Relaxed point defects in AlGaAs2 (P-4m2)

Each is one defect in a periodic cell, named by the atoms that it adds and removes. Nearby atoms may have rearranged, and its site needn't be the most stable one. Unless it was free, the lattice is the bulk crystal's, which may come from another functional.

One As vacancy (Al12As23Ga12, charge +3), relaxed in r2SCAN:
47
Lattice="-4.0131 -8.0262 -5.6681 4.0131 -8.0262 5.6681 -8.0262 4.0131 5.6681" pbc="T T T"
Ga -6.455 -6.019 -2.538
As -2.05 -12.053 -1.457
As -6.006 -8.068 -1.402
As -2.01 -8.077 -1.385
As -6.022 -3.971 -1.382
As -2.015 -3.959 -1.381
Al -4.027 -11.993 -0.006
Al -4.014 -7.996 0.033
Al -8.038 -4.032 0.046
Al -4.018 -4.046 0.041
As -4.024 -10.018 1.4
As -8.004 -6.04 1.406
As -3.987 -6.024 1.437
As -0.006 -6.024 1.416
As -7.996 -1.995 1.388
As -4.026 -2.023 1.405
As -0.015 -2.007 1.45
As -0.019 -10.042 1.464
Ga -6.039 -10.031 2.785
Ga -2.064 -10.011 2.841
Ga -10.001 -6.014 2.786
Ga -6 -6.006 2.824
Ga -2.055 -2.031 2.828
Ga -1.986 -6.018 2.859
Ga -5.992 -2.023 2.86
Ga -9.606 -2.001 3.149
As -5.97 -12.027 4.215
As -5.974 -8.052 4.231
As 1.956 -8.01 4.214
As -6.017 -0.003 4.247
As -2.004 -8.028 4.258
As -6.024 -4.03 4.258
As -2.002 -4.01 4.251
Al -8.027 3.589 5.335
Al -8.025 -7.614 5.35
Al -4.009 -4.01 5.644
Al -0.016 -8.07 5.672
Al -3.995 -7.999 5.675
Al -8.001 -4.014 5.694
Al -7.998 -0.01 5.688
Al -4.028 -0.015 5.674
As -0.016 -6.017 7.012
As -4.004 -6.005 7.058
As -4.01 -2.019 7.055
Ga -5.999 -2.004 8.443
Ga -5.987 -6.024 8.457
Ga -2.016 -6.048 8.48

One As vacancy (Al12As23Ga12, charge -3), loosely relaxed in r2SCAN:
47
Lattice="-4.0131 -8.0262 -5.6681 4.0131 -8.0262 5.6681 -8.0262 4.0131 5.6681" pbc="T T T"
Ga -5.778 -6.273 -3.159
Ga -2.264 -6.195 -3.17
Ga -2.076 -10.03 -2.856
As -5.965 -4.187 -1.553
As -2.005 -4.112 -1.519
As -2.015 -12.036 -1.448
As -6.05 -8.082 -1.396
As -2.002 -8.046 -1.411
Al -7.969 -4.023 -0.094
Al -3.994 -4.032 -0.083
Al -4.018 -8.072 -0.023
Al -0.02 -8.112 -0.001
Al -8.024 -8.044 0.032
Al -0.05 -3.923 -0.01
Al -0.03 -14.982 0.623
As -0.015 -1.762 1.327
As 0.035 -10.194 1.375
As -4.01 -10.073 1.401
As -8.035 -6.005 1.399
As -4.005 -6.03 1.372
As -0.009 -6.03 1.372
As -7.971 -2.038 1.382
As -3.991 -2.025 1.379
Ga -1.972 -10.137 2.803
Ga -2.003 -6.068 2.813
Ga -6.008 -5.993 2.807
Ga -6.001 -1.972 2.815
Ga -1.951 -2.034 2.814
Ga -5.986 -10.057 2.891
Ga 1.986 -9.993 2.932
Ga 1.96 -6.066 2.875
As -1.991 -8.089 4.223
As -5.985 -7.981 4.229
As -2.01 -4.058 4.242
As -6.014 -3.994 4.255
As -6.028 0.034 4.279
As 2.123 -7.951 4.43
As -6.15 -11.93 4.463
Al -8 -8.393 5.614
Al -3.987 -8.046 5.674
Al 0.005 -7.995 5.669
Al 0.006 -4.072 5.668
Al -4.009 -4.018 5.687
As -4.034 -6.018 7.111
As -0.068 -6.024 7.143
As -4.019 -2.023 7.117
Ga -2.059 -5.903 8.607

One As vacancy (Al12As23Ga12, charge +1), loosely relaxed in r2SCAN:
47
Lattice="-4.0131 -8.0262 -5.6681 4.0131 -8.0262 5.6681 -8.0262 4.0131 5.6681" pbc="T T T"
Ga -6.049 -6.03 -2.847
As -1.99 -12.069 -1.393
As -5.995 -8.045 -1.446
As -2.04 -8.049 -1.432
As -5.989 -4.019 -1.443
As -2.045 -4.001 -1.428
Al 0.01 -12.119 0.04
Al -4.023 -8.027 0.012
Al -8.017 -4.049 -0.028
Al -4.027 -4.029 0.023
Al 0.008 -15.94 0.061
As 0.017 -10.081 1.437
As -4.005 -10.034 1.405
As -8.018 -6.034 1.402
As -4.029 -6.035 1.43
As -0.01 -6.021 1.398
As -8.021 -2.021 1.362
As -4.04 -2.009 1.405
As 0.001 -1.96 1.415
Ga -6.011 -10.026 2.818
Ga -2.002 -10.026 2.83
Ga -10.016 -6.042 2.826
Ga -2.008 -6.021 2.827
Ga -9.998 -2.015 2.821
Ga -2.021 -2.029 2.821
Ga -6.041 -6.027 2.855
Ga -6.033 -2.017 2.854
As -2.001 -8.027 4.241
As -2.005 -4.019 4.242
As -6.023 0.002 4.249
As -6.029 -12 4.274
As -6.02 -8.056 4.277
As 2.023 -7.987 4.285
As -6.021 -4.025 4.261
Al -8.031 -4.026 5.644
Al -8.033 0.007 5.638
Al -4.008 0.006 5.645
Al -3.997 -8.021 5.656
Al -0.008 -8.033 5.66
Al -4.003 -4.006 5.662
Al -0.003 -4.001 5.653
As -0.011 -6.011 7.05
As -3.997 -6.016 7.066
As -3.999 -1.999 7.056
Ga -5.98 -5.997 8.515
Ga -2.023 -6.008 8.533
Ga -6.012 -2.002 8.479

One As vacancy (Al12As23Ga12, charge -1), loosely relaxed in r2SCAN:
47
Lattice="-4.0131 -8.0262 -5.6681 4.0131 -8.0262 5.6681 -8.0262 4.0131 5.6681" pbc="T T T"
Al -4.008 -7.628 -5.272
Ga -5.843 -6.045 -3.331
Ga -1.968 -10.06 -2.759
As -5.987 -4.125 -1.571
As -6.001 -7.951 -1.549
As -2.02 -7.962 -1.499
As -2.02 -4.116 -1.511
As -1.941 -12.092 -1.283
Al -4.027 -8.013 -0.07
Al -4.023 -4.052 -0.073
Al -7.956 -4.048 -0.067
Al -7.977 -8.007 -0.04
Al -0.028 -8.043 -0.04
Al 0.001 -12.353 0.326
As -3.978 -2.023 1.35
As -4.037 -10.015 1.381
As -8.015 -6.035 1.417
As -4.045 -6.039 1.412
As 0.01 -6.015 1.415
As -7.88 -2.049 1.354
As 0.039 -1.931 1.441
As -0.001 -10.094 1.464
Ga -10.184 -2.052 2.34
Ga -2.038 -10.048 2.831
Ga -2.018 -6.016 2.807
Ga -5.95 -2.021 2.82
Ga -1.993 -2 2.823
Ga -6.008 -10.03 2.877
Ga 1.997 -10.01 2.946
Ga -6.043 -6.062 2.885
Ga 2.023 -6.018 2.877
As -2.019 -8.019 4.225
As -2.029 -4.01 4.237
As -6.007 -4.027 4.271
As -6.01 -0.004 4.26
As -6.097 -11.974 4.391
As -6.072 -8.081 4.38
As 2.079 -7.957 4.403
Al -8.049 0.017 5.622
Al -3.985 -8.042 5.689
Al -0.039 -7.986 5.672
Al -4.011 -4.012 5.7
Al -0.04 -4.028 5.67
As -4.062 -6.017 7.118
As -0.145 -5.997 7.099
As -3.992 -1.984 7.079
Ga -2.097 -5.974 8.587

One As vacancy (Al12As23Ga12, charge -2, atomic moments summing to 0.4 μB), loosely relaxed in r2SCAN:
47
Lattice="-4.0131 -8.0262 -5.6681 4.0131 -8.0262 5.6681 -8.0262 4.0131 5.6681" pbc="T T T"
Ga -5.846 -6.24 -3.224
Ga -2.025 -10.039 -2.813
As -5.972 -4.192 -1.584
As -2.015 -4.12 -1.527
As -1.987 -12.063 -1.381
As -6.044 -8.05 -1.443
As -2.012 -8.01 -1.442
Al -4.011 -4.05 -0.09
Al -7.964 -4.042 -0.099
Al -4.027 -8.053 -0.041
Al -0.02 -8.072 -0.02
Al -8.015 -8.035 0.011
Al -0.044 -3.941 -0.028
Al 0.039 -12.321 0.055
Al -0.036 -15.215 0.643
As -4.016 -10.054 1.393
As 0.029 -10.139 1.412
As -8.025 -6.017 1.407
As -4.024 -6.038 1.383
As -0.001 -6.012 1.387
As -7.922 -2.048 1.357
As -3.986 -2.03 1.357
As 0.011 -1.816 1.389
Ga -10.208 -2.146 2.431
Ga -1.995 -10.115 2.813
Ga -2.011 -6.052 2.804
Ga -6.02 -6.015 2.834
Ga -5.974 -1.982 2.812
Ga -1.973 -2.032 2.819
Ga -5.994 -10.057 2.876
Ga 1.999 -9.993 2.945
Ga 1.987 -6.051 2.871
As -2.001 -8.069 4.214
As -2.014 -4.049 4.238
As -5.996 -8.023 4.27
As -6.012 -4 4.254
As -6.025 0.025 4.274
As 2.109 -7.939 4.43
As -6.144 -11.927 4.452
Al -3.976 -8.04 5.682
Al -0.017 -7.993 5.665
Al -0.014 -4.057 5.672
Al -4.01 -4.017 5.685
As -4.042 -6.014 7.114
As -0.117 -6.015 7.128
As -4.01 -2.013 7.1
Ga -2.086 -5.915 8.617

One As vacancy (Al12As23Ga12, charge -4, atomic moments summing to 0.4 μB), relaxed in r2SCAN:
47
Lattice="-4.0131 -8.0262 -5.6681 4.0131 -8.0262 5.6681 -8.0262 4.0131 5.6681" pbc="T T T"
Ga -5.447 -6.043 -3.287
Ga -2.568 -6.033 -3.289
Ga -2.037 -10.044 -2.784
As -6.002 -7.963 -1.454
As -2.025 -7.969 -1.464
As -5.985 -4.099 -1.474
As -2.021 -4.08 -1.461
As -1.948 -12.069 -1.359
Al -4.009 -8.057 -0.032
Al -0.06 -8.101 -0.009
Al -7.981 -8.021 -0.011
Al -7.974 -3.982 -0.036
Al -4.007 -3.984 -0.034
Al -0.053 -3.932 -0.005
Al 0.009 -15.424 0.287
Al 0 -12.646 0.261
As 0 -10.182 1.362
As -4.005 -10.051 1.412
As -8.031 -6.009 1.412
As -4.027 -6.021 1.399
As -0.01 -6.019 1.379
As -8.074 -2.013 1.429
As -3.998 -1.99 1.418
As 0.013 -1.854 1.374
Ga -1.966 -10.086 2.841
Ga -2.014 -6.023 2.818
Ga -6.05 -1.986 2.808
Ga -1.959 -1.965 2.848
Ga -5.99 -10.048 2.889
Ga 1.955 -10.031 2.89
Ga -6.028 -6.058 2.867
Ga 1.971 -6.026 2.866
As -1.997 -8.032 4.241
As -6.074 -12.027 4.342
As -6.076 -8.047 4.325
As 2.076 -8.001 4.318
As -6.032 -4.01 4.264
As -2.009 -4.015 4.254
As -6.027 0.01 4.28
Al -4.011 -8.063 5.669
Al 0.019 -7.977 5.673
Al 0.016 -4.066 5.676
Al -4.02 -4.02 5.688
As -4.031 -6.034 7.095
As 0.055 -6.021 7.135
As -4.01 -2.006 7.095
Ga -1.986 -5.983 8.517

One Ga vacancy (Al12As24Ga11, charge -3), loosely relaxed in r2SCAN:
47
Lattice="-4.0131 -8.0262 -5.6681 4.0131 -8.0262 5.6681 -8.0262 4.0131 5.6681" pbc="T T T"
Ga -5.922 -6.011 -2.902
Ga -2.002 -9.957 -2.746
As -2.01 -7.863 -1.532
As -2.001 -4.167 -1.53
As -2.004 -12.049 -1.413
As -6.008 -8.012 -1.408
As -6.006 -4.023 -1.404
Al -0.1 -8.06 -0.053
Al -3.92 -8.041 -0.052
Al -3.915 -3.983 -0.057
Al -8.031 -8.007 -0.011
Al -0.099 -3.967 -0.043
Al -7.996 -3.921 0.048
Al -0.013 -15.957 0.068
Al -0.015 -12.134 0.063
As -4.022 -10.033 1.411
As 0.016 -10.043 1.404
As -8.038 -6.006 1.406
As -4.014 -6.015 1.383
As -0.016 -6.016 1.367
As -4.024 -2 1.41
As 0.022 -1.989 1.418
As 0.193 -14.045 1.541
As -8.21 -2.007 1.524
Ga -1.987 -10.051 2.834
Ga -6.018 -6.021 2.828
Ga -2.01 -6.019 2.812
Ga 1.966 -6.023 2.826
Ga -6.111 -1.994 2.753
Ga -2 -1.981 2.822
Ga 2 -10.103 2.914
Ga -6.026 -10.037 2.856
As -6.043 -4 4.245
As -6.02 -12.04 4.282
As -6.023 -8.024 4.272
As -2.014 -8.022 4.252
As 2.014 -8.019 4.257
As -2.016 -4.009 4.253
As -6.042 -0.004 4.26
Al -4.002 -8.118 5.722
Al 0.003 -8.018 5.665
Al -4.04 -4.021 5.663
Al 0.001 -4.021 5.671
As -4.031 -6.028 7.072
As 0.001 -6.019 7.093
As -4.025 -2.002 7.075
Ga -2.024 -6.013 8.513

One Ga vacancy (Al12As24Ga11, charge -2, atomic moments summing to 0.6 μB), loosely relaxed in r2SCAN:
47
Lattice="-4.0131 -8.0262 -5.6681 4.0131 -8.0262 5.6681 -8.0262 4.0131 5.6681" pbc="T T T"
Ga -5.937 -6.014 -2.907
Ga -2.012 -9.958 -2.81
As -2.015 -7.896 -1.48
As -2.004 -4.09 -1.455
As -2.004 -12.033 -1.417
As -6.016 -8.009 -1.413
As -6.032 -4.022 -1.408
Al -0.013 -12.144 0.048
Al -8.026 -8.008 -0.01
Al -3.96 -8.034 -0.03
Al -0.062 -8.043 -0.039
Al -3.981 -4.013 -0.032
Al -0.032 -4.002 -0.026
Al -0.004 -15.946 0.053
Al -8.012 -3.907 0.053
As -0.003 -10.053 1.387
As -4.015 -10.04 1.409
As -8.034 -5.996 1.403
As -4.028 -6.023 1.408
As -0.004 -6.025 1.396
As -4.014 -2.001 1.402
As -0.002 -1.98 1.398
As 0.192 -14.039 1.564
As -8.229 -1.995 1.557
Ga -6.105 -2.007 2.74
Ga -6.018 -10.034 2.849
Ga -1.99 -10.048 2.833
Ga -6.032 -6.02 2.846
Ga -2.014 -6.019 2.821
Ga 1.993 -6.02 2.825
Ga -2.004 -1.986 2.827
As -2.014 -8.027 4.248
As -6.034 -3.996 4.247
As -6.018 -0.009 4.246
As -6.018 -12.037 4.278
As -6.021 -8.029 4.272
As 2.019 -8.036 4.256
As -2.014 -4.008 4.252
Al -4.001 -8.128 5.713
Al 0 -8.024 5.654
Al -4.032 -4.014 5.659
Al -0.001 -4.02 5.663
As -4.009 -6.034 7.058
As 0.002 -6.022 7.082
As -4.014 -2.001 7.074
Ga -6.021 -6.077 8.497
Ga -2.013 -6.013 8.51

One Al vacancy (Al11As24Ga12, charge -3), relaxed in r2SCAN:
47
Lattice="-4.0131 -8.0262 -5.6681 4.0131 -8.0262 5.6681 -8.0262 4.0131 5.6681" pbc="T T T"
Ga -2.118 -10.086 -2.891
Ga -5.911 -5.988 -2.906
Ga -2.113 -5.966 -2.883
As -6.017 -8.028 -1.451
As -2.013 -8.026 -1.469
As -1.986 -12.063 -1.41
As -6.018 -4.012 -1.4
As -1.975 -3.992 -1.402
Al -8.1 -4.008 -0.078
Al -4.009 -8.03 -0.037
Al -0.036 -8.025 -0.019
Al -3.993 -3.989 -0.01
Al -0.012 -12.107 0.088
Al 0.005 -3.947 0.082
As 0.011 -14.208 1.28
As 0 -1.846 1.276
As -4.013 -10.028 1.395
As 0.003 -10.022 1.395
As -8.056 -6.011 1.396
As -4.026 -6.019 1.4
As -0.001 -6.027 1.398
As -8.055 -2.016 1.406
As -3.996 -1.989 1.409
Ga -1.998 -10.037 2.829
Ga -6.052 -6.04 2.831
Ga -2.005 -6.031 2.834
Ga -6.026 -1.983 2.814
Ga -1.9 -2.042 2.772
Ga -5.996 -10.135 2.898
Ga 1.976 -9.932 2.913
Ga 1.977 -6.129 2.91
As -6.025 -4.009 4.247
As -6.046 -8.045 4.264
As -2.021 -8.032 4.269
As -2.018 -4.024 4.27
As -6.027 0.013 4.259
As -6.191 -12.045 4.381
As 2.191 -8.032 4.396
Al 0.08 -8.025 5.589
Al -4.037 -8.015 5.688
Al -4.021 -4.023 5.702
Al 0.022 -4.036 5.668
Al -4.001 -0.012 5.662
As -4.016 -6.023 7.122
As 0.023 -6.045 7.071
As -4.019 -2.008 7.104
Ga -1.957 -5.924 8.556

One Al vacancy (Al11As24Ga12, charge -2, atomic moments summing to 0.6 μB), relaxed in r2SCAN:
47
Lattice="-4.0131 -8.0262 -5.6681 4.0131 -8.0262 5.6681 -8.0262 4.0131 5.6681" pbc="T T T"
Ga -2.085 -10.059 -2.874
Ga -5.982 -6.022 -2.879
Ga -2.052 -6.003 -2.865
As -2.004 -12.07 -1.432
As -6.035 -8.034 -1.421
As -2.002 -8.031 -1.437
As -6.011 -4.015 -1.411
As -1.99 -3.982 -1.421
Al -8.096 -4.018 -0.087
Al -0.005 -12.106 0.002
Al -4.013 -8.031 -0.023
Al -0.014 -8.027 -0.014
Al -3.996 -3.994 -0.009
Al 0.006 -3.933 0.028
As -0.005 -1.842 1.326
As 0.002 -14.16 1.36
As 0.009 -10.052 1.397
As -4.013 -10.035 1.393
As -8.05 -6.006 1.402
As -4.024 -6.019 1.399
As 0.001 -6.007 1.396
As -8.035 -2.021 1.396
As -4.001 -1.985 1.405
Ga -2 -10.041 2.819
Ga -6.045 -6.031 2.828
Ga -2.005 -6.03 2.826
Ga -6.022 -1.988 2.815
Ga -1.934 -2.026 2.796
Ga -5.993 -10.146 2.889
Ga 1.987 -9.922 2.894
Ga 1.982 -6.134 2.893
As -6.026 -8.051 4.242
As -2.022 -8.035 4.26
As -6.017 -4.009 4.25
As -2.012 -4.027 4.263
As -6.021 0.022 4.25
As -6.201 -12.034 4.403
As 2.191 -8.024 4.404
Al 0.07 -8.029 5.578
Al -4.031 -8.015 5.682
Al -4.013 -4.02 5.697
Al 0.019 -4.036 5.666
Al -4.019 -0.014 5.684
As -0.004 -6.05 7.066
As -4.013 -6.024 7.117
As -4.016 -2.015 7.108
Ga -1.975 -5.912 8.56

One interstitial As atom (Al12As25Ga12, charge +1), loosely relaxed in r2SCAN:
49
Lattice="-4.0131 -8.0262 -5.6681 4.0131 -8.0262 5.6681 -8.0262 4.0131 5.6681" pbc="T T T"
Ga -6.672 -6.754 -2.803
As -4.681 -5.71 -2.293
As -1.966 -7.967 -1.493
As -1.922 -3.961 -1.463
As -1.976 -12.008 -1.441
As -5.914 -3.766 -1.441
As -6.194 -8.462 -1.215
Al -4.033 -7.917 -0.146
Al -7.982 -4.089 -0.076
Al -3.97 -11.997 -0.035
Al -3.916 -3.934 -0.024
As 0.392 -13.868 1.196
As -4.033 -9.965 1.301
As -3.991 -5.975 1.331
As -7.803 -2.042 1.283
As 0.038 -9.94 1.352
As -7.992 -6.061 1.362
As 0.024 -5.97 1.379
As -3.925 -1.985 1.418
As 0.041 -1.945 1.421
Ga -2.015 -9.935 2.654
Ga -9.725 -1.951 2.743
Ga -6.006 -10.028 2.784
Ga -9.98 -5.984 2.808
Ga -5.964 -5.997 2.759
Ga -1.988 -6.049 2.762
Ga -1.959 -2.193 2.81
Ga -5.911 -2.023 2.819
Ga 1.969 -6.039 2.881
As -5.996 -12.039 4.217
As -5.955 -7.995 4.156
As -2.008 -8.038 4.153
As -1.984 -4.13 4.247
As -5.989 -4.017 4.208
As -6.032 -0.023 4.239
As 2 -8.021 4.289
Al -7.95 -7.851 5.539
Al -0.046 -8.091 5.593
Al -3.976 -8.037 5.599
Al -4.008 -4.042 5.647
Al -7.995 -3.935 5.612
Al -8.002 -11.998 5.658
Al -8.001 0.064 5.668
Al -4.157 -0.131 5.793
As -0.222 -6.058 6.943
As -4.054 -6.053 7.036
As -4.075 -2.114 7.157
Ga -6.013 -5.975 8.485
Ga -2.122 -6.039 8.508

One interstitial As atom (Al12As25Ga12, charge +3), relaxed in r2SCAN:
49
Lattice="-4.0131 -8.0262 -5.6681 4.0131 -8.0262 5.6681 -8.0262 4.0131 5.6681" pbc="T T T"
Ga -6.282 -6.003 -3.053
As -4.046 -6.098 -1.618
As -2.011 -12.043 -1.452
As -5.992 -8.047 -1.456
As -2.017 -8.025 -1.479
As -6.001 -4.024 -1.475
As -2.014 -3.978 -1.474
Al -8.042 -7.999 -0.002
Al -8.038 -4.072 -0.047
Al -3.999 -8.184 0.101
Al -4.003 -3.929 0.06
As 0.042 -14.018 1.349
As -0.006 -9.984 1.344
As -7.831 -2.004 1.25
As -0.002 -2.03 1.346
As -4.031 -10.159 1.433
As -4.038 -6.054 1.383
As -8.04 -6.015 1.397
As 0.025 -5.998 1.368
As -3.997 -1.932 1.395
Ga -9.757 -1.963 2.649
Ga -6.057 -10.055 2.814
Ga -1.979 -10.011 2.751
Ga -10.064 -6.064 2.761
Ga -6.073 -6.033 2.831
Ga -1.967 -6.016 2.76
Ga -5.962 -1.998 2.841
Ga -1.967 -2.049 2.754
As -6.022 -12.049 4.223
As -6.014 -8.054 4.216
As -2.01 -8.024 4.156
As 2.031 -7.996 4.205
As -6.023 -4.014 4.203
As -2.047 -4.019 4.183
As -6.005 0.006 4.219
Al -0.006 -8.045 5.546
Al -3.99 -7.985 5.58
Al -8.028 -7.935 5.602
Al -8.001 -3.954 5.636
Al -4.028 -4.012 5.626
Al -0.033 -4.02 5.56
Al -8.002 -0.022 5.625
Al -8.019 3.97 5.629
As -0.189 -6.038 6.918
As -4.032 -6.023 7.027
As -3.992 -2.006 7.014
Ga -6.034 -5.956 8.418
Ga -5.988 -1.985 8.439
Ga -2.086 -6.027 8.493

One interstitial As atom (Al12As25Ga12, charge -1), loosely relaxed in r2SCAN:
49
Lattice="-4.0131 -8.0262 -5.6681 4.0131 -8.0262 5.6681 -8.0262 4.0131 5.6681" pbc="T T T"
Ga -1.988 -10.031 -2.787
Ga -6.148 -5.916 -2.646
As -2.016 -12.052 -1.368
As -1.971 -7.995 -1.417
As -1.983 -4.015 -1.371
As -6.022 -7.99 -1.317
As -5.997 -3.911 -1.257
Al 0.015 -12.108 0.023
Al 0.012 -8.034 0.033
Al -3.949 -7.934 0.002
Al -8.122 -3.94 0.033
Al -4.009 -12.037 0.091
Al -8.012 -8.007 0.093
Al -3.956 -3.961 0.061
Al -0.004 -4.029 0.057
Al -0.285 -0.011 0.258
As -0.001 -10.065 1.413
As -3.963 -9.931 1.367
As -8.042 -5.964 1.427
As -3.989 -5.962 1.448
As -0.004 -6.037 1.46
As -0.034 -2.064 1.518
As -3.99 -1.989 1.496
As -7.955 -1.949 1.492
As -0.157 -13.983 1.617
Ga -6.007 -10.012 2.803
Ga -10.027 -1.986 2.826
Ga -1.999 -10.029 2.852
Ga -2.002 -6 2.895
Ga 2 -6.035 2.9
Ga -6.018 -5.924 2.853
Ga -6.003 -1.957 2.921
Ga -2.017 -1.99 2.954
As -5.14 -12.319 3.406
As 1.983 -8.101 4.233
As -6.037 -7.952 4.194
As -2.017 -8.029 4.268
As -6.008 -3.967 4.293
As -2.006 -4.008 4.346
As -6.004 -0.017 4.355
As -6.347 -11.067 5.167
Al -4.056 -8.068 5.628
Al 0.011 -8.109 5.635
Al -4.021 -4.02 5.721
As -4.074 -6.089 7.019
As 0.055 -6.13 7.01
As -4.036 -2.021 7.13
Ga -2.071 -6.297 8.343
Ga -6.018 -6.08 8.494

One interstitial As atom (Al12As25Ga12, charge -3), loosely relaxed in r2SCAN:
49
Lattice="-4.0131 -8.0262 -5.6681 4.0131 -8.0262 5.6681 -8.0262 4.0131 5.6681" pbc="T T T"
Ga -6.154 -6.005 -2.595
As -1.995 -8.026 -1.36
As -1.991 -3.952 -1.41
As -1.931 -12.061 -1.349
As -6.058 -8.063 -1.274
As -6.157 -3.941 -1.283
Al -8.357 -3.821 -0.081
Al 0.001 -3.975 0.043
Al -4.012 -3.927 -0.038
Al -3.96 -12.069 0.058
Al -8.034 -7.997 0.145
Al -4.003 -8.027 0.07
As -3.947 -5.921 1.333
As -8.099 -5.84 1.317
As 0.052 -10.106 1.387
As 0 -6.022 1.444
As 0.061 -1.935 1.427
As -4.024 -10.049 1.465
As -3.972 -1.995 1.466
As -7.848 -1.978 1.593
As -0.222 -14.039 1.655
Ga -6.031 -5.646 2.601
Ga -1.963 -10.071 2.83
Ga -10.03 -1.986 2.835
Ga -6.052 -10.067 2.941
Ga -9.983 -6.029 2.891
Ga -2.013 -6.04 2.873
Ga 2.008 -6.037 2.898
Ga -1.945 -1.976 2.861
Ga -5.92 -2.001 2.997
As -6.065 -7.603 3.831
As -6.1 -12.491 3.896
As -2.059 -8.072 4.277
As 2.079 -8.054 4.283
As -5.953 -3.966 4.331
As -1.956 -4.01 4.288
As -5.979 -0.053 4.358
As -6.102 -10.021 5.388
Al -4.294 -8.196 5.504
Al -7.83 -11.919 5.632
Al -7.795 -8.145 5.607
Al 0.033 -8.072 5.637
Al -3.96 -4.055 5.727
Al -7.994 -4.043 5.701
As -4.065 -6.189 6.911
As 0.033 -6.111 7.065
As -4.023 -2.036 7.137
Ga -2.065 -6.395 8.283
Ga -5.947 -5.997 8.463

One interstitial As atom (Al12As25Ga12, charge +2, atomic moments summing to 0.5 μB), relaxed in r2SCAN:
49
Lattice="-4.0131 -8.0262 -5.6681 4.0131 -8.0262 5.6681 -8.0262 4.0131 5.6681" pbc="T T T"
Ga -6.258 -6.148 -2.96
As -4.007 -6.036 -1.598
As -6.134 -8.172 -1.456
As -2.002 -7.977 -1.458
As -6.01 -4.057 -1.492
As -1.893 -3.861 -1.466
As -2.001 -12.005 -1.436
Al -4.093 -8.155 -0.007
Al -8.033 -4.087 -0.049
Al -3.945 -3.931 -0.026
As -7.87 -2.017 1.25
As -4.042 -6.052 1.347
As 0.052 -14.002 1.377
As -4.043 -10.12 1.39
As 0.024 -9.969 1.364
As -8.051 -6.048 1.378
As 0.03 -5.968 1.367
As -4.019 -1.969 1.359
As -0.007 -1.986 1.402
Ga -1.99 -10.05 2.73
Ga -1.98 -6.059 2.741
Ga -9.759 -1.865 2.71
Ga -6.052 -10.059 2.804
Ga -10.051 -6.009 2.79
Ga -6.069 -6.034 2.803
Ga -2.031 -2.1 2.76
Ga -5.982 -2.015 2.81
As -2.004 -8.062 4.145
As -6.021 -12.056 4.219
As -6.018 -8.051 4.207
As 2.03 -7.963 4.234
As -2.043 -4.07 4.17
As -6.027 -4.02 4.193
As -6.018 -0.007 4.197
Al -3.987 -8.004 5.569
Al -0.014 -8.044 5.562
Al -8.017 -7.934 5.628
Al -4.022 -4.022 5.608
Al -0.032 -4.021 5.568
Al -7.997 -3.941 5.646
Al -4.082 -0.045 5.667
Al -7.958 0.052 5.652
Al -8.008 3.995 5.652
As -0.137 -6.036 6.939
As -4.01 -6.024 7
As -4.025 -2.043 7.046
Ga -5.976 -5.901 8.43
Ga -2.063 -6.029 8.473
Ga -6.007 -1.967 8.476

One interstitial As atom (Al12As25Ga12, charge -2, atomic moments summing to 0.5 μB), loosely relaxed in r2SCAN:
49
Lattice="-4.0131 -8.0262 -5.6681 4.0131 -8.0262 5.6681 -8.0262 4.0131 5.6681" pbc="T T T"
Ga -1.978 -10.028 -2.785
Ga -2 -6.005 -2.805
Ga -6.102 -6.018 -2.645
As -1.95 -12.055 -1.366
As -1.998 -8.023 -1.357
As -1.994 -3.965 -1.397
As -6.048 -8.055 -1.296
As -6.118 -3.962 -1.316
Al -8.278 -3.841 -0.096
Al -3.97 -12.075 0.049
Al 0.019 -8.05 0.045
Al -4.011 -3.94 -0.019
Al -8.015 -7.994 0.133
Al -4.01 -8.019 0.059
Al -0.009 -3.988 0.058
As -8.091 -5.856 1.34
As 0.038 -10.091 1.406
As -3.996 -10.046 1.438
As -3.97 -5.938 1.362
As 0.035 -1.946 1.43
As -0.007 -6.025 1.456
As -3.989 -1.998 1.47
As -0.145 -14.043 1.593
As -7.903 -1.974 1.56
Ga -6.044 -5.636 2.634
Ga -6.028 -10.11 2.829
Ga -1.966 -10.062 2.845
Ga -2.017 -6.035 2.877
Ga 2.007 -6.034 2.894
Ga -1.965 -1.987 2.869
Ga -5.955 -2.006 2.972
As -6.043 -7.59 3.937
As -6.092 -12.489 3.96
As -2.04 -8.061 4.278
As 2.047 -8.05 4.275
As -5.969 -3.957 4.342
As -1.966 -4.014 4.29
As -5.987 -0.093 4.382
As -6.08 -9.99 5.192
Al -4.208 -8.133 5.531
Al -7.896 -11.957 5.615
Al -7.857 -8.103 5.611
Al 0.025 -8.064 5.661
Al -3.958 -4.052 5.728
As -4.042 -6.155 6.972
As 0.027 -6.095 7.089
As -4.027 -2.03 7.124
Ga -2.051 -6.428 8.351
Ga -5.964 -6.009 8.479

One interstitial Ga atom (Al12As24Ga13, charge +3), relaxed in r2SCAN:
49
Lattice="-4.0131 -8.0262 -5.6681 4.0131 -8.0262 5.6681 -8.0262 4.0131 5.6681" pbc="T T T"
Ga -2.022 -10.057 -2.811
Ga -6.164 -6.058 -2.705
Ga -2.018 -6.05 -2.682
As -2.031 -12.07 -1.432
As -6.007 -8.083 -1.402
As -2.006 -8.084 -1.379
As -5.982 -4.017 -1.414
As -1.999 -4.008 -1.385
Al -0.09 -11.982 0.008
Al -8 -8.059 0.013
Al -4.014 -8.046 0.014
Al -0.012 -8.034 0.035
Al -7.94 -4.103 0.017
Al -4 -4.054 0.025
Al -0.007 -4.044 0.031
Al -0.082 -0.101 0.008
As -0.04 -14.068 1.431
As -3.977 -10.053 1.399
As 0.002 -10.033 1.435
As -8.045 -6.073 1.436
As -3.979 -6.056 1.426
As -0.004 -6.038 1.419
As 0.003 -2.05 1.436
As -7.989 -2.031 1.447
As -3.997 -2.034 1.401
Ga -6.015 -10.055 2.705
Ga -6 -5.894 2.74
Ga -2.002 -10.04 2.836
Ga 1.988 -6.038 2.83
Ga -2.005 -2.051 2.837
Ga 1.984 -10.049 2.865
Ga -1.981 -6.029 2.856
Ga -5.855 -2.033 2.957
As -1.977 -8.046 4.243
As 1.986 -8.034 4.241
As -6.011 -12.068 4.258
As -6.021 -8.042 4.258
As -6.023 -4.045 4.306
As -2.004 -4.035 4.259
As -6.018 -0.014 4.297
Ga -6.023 -10.045 5.71
Al 0.003 -8.056 5.674
Al -3.922 -7.979 5.676
Al -3.98 -4.029 5.675
Al -0.006 -4.014 5.654
As -4.041 -6.012 7.109
As 0.012 -6.026 7.059
As -4.047 -2.032 7.074
Ga -2.001 -6.176 8.415
